Relaxed structures: amorphous Si63La37 oxide

A learned potential made each cell by melting and quenching, and DFT then relaxed it at 0 K.

A cell of the glass, with its volume free (La14O67Si23), relaxed in r2SCAN+rVV10:
104
Lattice="11.5604 0 0 0 11.5604 0 0 0 11.5604" pbc="T T T"
O 0.625 0.565 0.045
O 3.574 8.377 0.006
O 5.846 10.067 0.051
O 5.079 1.147 0.201
Si 6.529 2.04 0.216
O 10.051 5.79 0.298
O 1.099 5.91 0.567
O 1.052 9.315 0.61
O 3.307 10.965 0.559
O 7.58 7.887 0.67
O 6.068 3.521 0.838
Si 2.673 9.44 0.752
Si 4.94 11.179 0.789
O 10.51 2.434 1.064
O 7.526 1.233 1.182
Si 4.546 4.025 1.233
O 10.183 9.978 1.224
Si 0.209 1.487 1.302
Si 11.277 6.046 1.339
O 1.671 2.34 1.447
La 5.197 7.683 1.606
La 7.863 10.15 1.601
Si 11.398 9.111 1.773
O 11.067 7.548 1.945
O 4.511 5.46 1.964
O 5.363 11.048 2.316
O 4.042 2.996 2.449
O 3.015 9.168 2.368
O 11.069 4.993 2.576
O 11.515 0.763 2.735
Si 2.478 2.651 2.819
La 9.23 2.158 2.906
O 6.985 8.664 3.124
O 0.551 9.545 3.193
O 1.835 4.031 3.492
O 7.496 3.504 3.565
O 7.857 0.02 3.728
Si 2.04 9.039 3.671
La 5.479 1.047 3.932
O 2.611 1.463 3.86
Si 0.234 4.404 3.898
O 7.362 6.191 4.028
O 5.044 7.361 4.126
O 2.075 7.535 4.193
Si 6.634 7.631 4.3
O 11.111 3.033 4.405
La 3.629 5.621 4.415
Si 7.382 4.682 4.653
La 0.601 0.79 4.932
O 2.311 10.118 4.894
O 9.297 9.55 4.979
Si 8.748 11.15 5.006
O 0.228 5.447 5.108
O 9.865 0.693 5.19
O 5.803 4.471 5.285
O 4.877 10.858 5.263
O 7.071 8.196 5.768
O 8.433 4.585 5.851
O 6.29 1.867 5.994
Si 3.484 10.667 5.956
O 3.926 3.035 6.193
Si 8.27 9.148 6.225
La 0.808 7.386 6.319
O 2.849 0.546 6.425
Si 5.571 3.265 6.391
O 7.875 10.77 6.414
O 3.062 6.365 6.476
La 10.377 4.355 6.967
Si 3.027 2.02 7.15
O 1.441 2.495 7.076
O 3.346 9.665 7.245
O 9.01 8.475 7.489
O 6.09 3.598 7.85
O 0.409 5.922 7.796
O 10.539 2.249 7.889
O 0.669 9.341 7.879
Si 3.627 6.539 7.977
La 7.066 1.02 8.228
O 5.129 7.014 8.196
Si 0.467 2.066 8.43
Si 2.185 9.307 8.381
O 3.69 1.929 8.591
O 2.593 7.707 8.645
O 5.853 10.988 8.735
O 0.892 0.582 8.849
O 3.376 5.204 8.869
Si 8.909 8.649 9.121
O 10.218 4.855 9.37
La 4.984 9.092 9.478
O 9.275 10.137 9.544
O 1.042 3.011 9.629
O 7.386 8.25 9.597
O 2.474 10.113 9.728
La 5.493 4.59 9.774
O 9.851 7.496 9.827
La 1.237 5.297 9.911
La 11.479 10.505 10.145
O 6.859 2.335 10.237
Si 9.561 5.906 10.331
O 7.917 5.807 10.381
La 2.675 1.509 10.631
O 5.626 6.783 10.938
Si 7.177 7.191 10.866
O 3.724 3.813 11.412

A cell of the glass, with its volume free (La14O67Si23), relaxed in r2SCAN+rVV10:
104
Lattice="11.3535 0 0 0 11.3535 0 0 0 11.3535" pbc="T T T"
O 1.879 2.189 0.325
Si 0.818 3.464 0.347
O 10.762 2.709 0.421
Si 9.156 2.811 0.428
O 5.917 3.366 0.483
O 8.908 6.909 0.586
O 7.663 10.096 0.958
O 4.556 5.474 1.056
Si 8.688 5.427 1.21
Si 6.34 9.203 1.209
La 2.438 6.355 1.336
O 2.884 0.072 1.412
O 0.344 0.303 1.527
La 6.704 1.256 1.486
O 1.044 4.516 1.543
O 5.153 10.268 1.547
Si 1.698 1.196 1.634
Si 5.713 4.491 1.639
O 7.14 5.319 1.751
O 10.992 8.981 1.752
O 8.553 2.751 1.924
O 6.49 8.155 2.401
Si 11.235 10.393 2.414
O 9.6 5.27 2.546
Si 4.074 11.031 2.456
La 8.969 8.245 2.633
O 1.815 2.106 2.929
O 4.731 1.026 2.982
O 5.613 3.753 3.077
O 9.88 10.821 3.228
O 2.248 7.783 3.45
O 2.803 5.245 3.572
O 3.636 9.946 3.579
O 0.974 10.205 3.654
O 7.749 1.123 3.801
La 7.892 3.804 4.018
La 0.346 4.503 4.027
Si 2.25 9.305 4.11
La 3.677 2.766 4.215
O 7.777 9.782 4.171
Si 8.566 11.17 4.153
O 7.839 6.841 4.449
Si 2.601 6.518 4.596
La 5.975 8.381 4.689
O 10.188 7.874 4.861
O 1.208 6.191 5.307
O 9.637 5.176 5.438
Si 9.143 6.748 5.391
O 3.902 7.087 5.351
O 2.826 0.934 5.503
O 1.353 3.084 5.531
O 2.081 9.229 5.705
O 9.268 11.331 5.676
O 6.632 4.439 5.894
O 5.307 10.42 5.905
O 5.611 1.965 5.954
O 8.682 2.551 6.146
La 11.159 9.611 6.119
Si 1.744 1.731 6.325
Si 5.577 0.434 6.69
Si 8.58 1.065 6.707
O 0.363 0.934 6.83
Si 5.784 3.411 6.789
O 4.179 3.884 6.891
O 8.785 7.089 6.968
O 6.226 7.86 7.044
O 7.185 0.42 7.24
La 3.855 8.579 7.344
La 8.726 4.478 7.636
O 2.313 2.156 7.837
O 4.662 0.607 7.979
O 1.874 4.705 8
Si 7.481 7.517 7.967
O 9.464 0.999 8.106
Si 3.071 3.591 8.086
Si 11.024 1.495 8.222
O 6.529 3.396 8.227
O 11.013 3.122 8.348
O 11.13 9.67 8.33
O 10.688 5.625 8.685
O 2.128 8.089 8.7
Si 0.487 4.53 8.824
O 7.493 6.142 8.877
O 8.055 8.721 8.887
O 4.709 6.963 9.384
O 4.472 9.639 9.42
O 0.279 0.724 9.495
O 3.826 3.468 9.488
Si 11.338 10.472 9.744
La 7.775 10.972 9.864
La 3.824 0.695 9.989
La 5.651 4.861 9.961
La 9.947 7.603 10.011
Si 1.861 8.386 10.238
O 0.989 4.301 10.341
Si 4.645 8.291 10.285
O 1.401 9.969 10.414
O 10.004 10.099 10.542
O 5.853 0.545 10.773
O 8.459 1.662 10.918
O 0.834 7.361 10.942
O 3.24 8.209 11.2
O 5.948 8.381 11.224
O 8.86 4.383 11.283
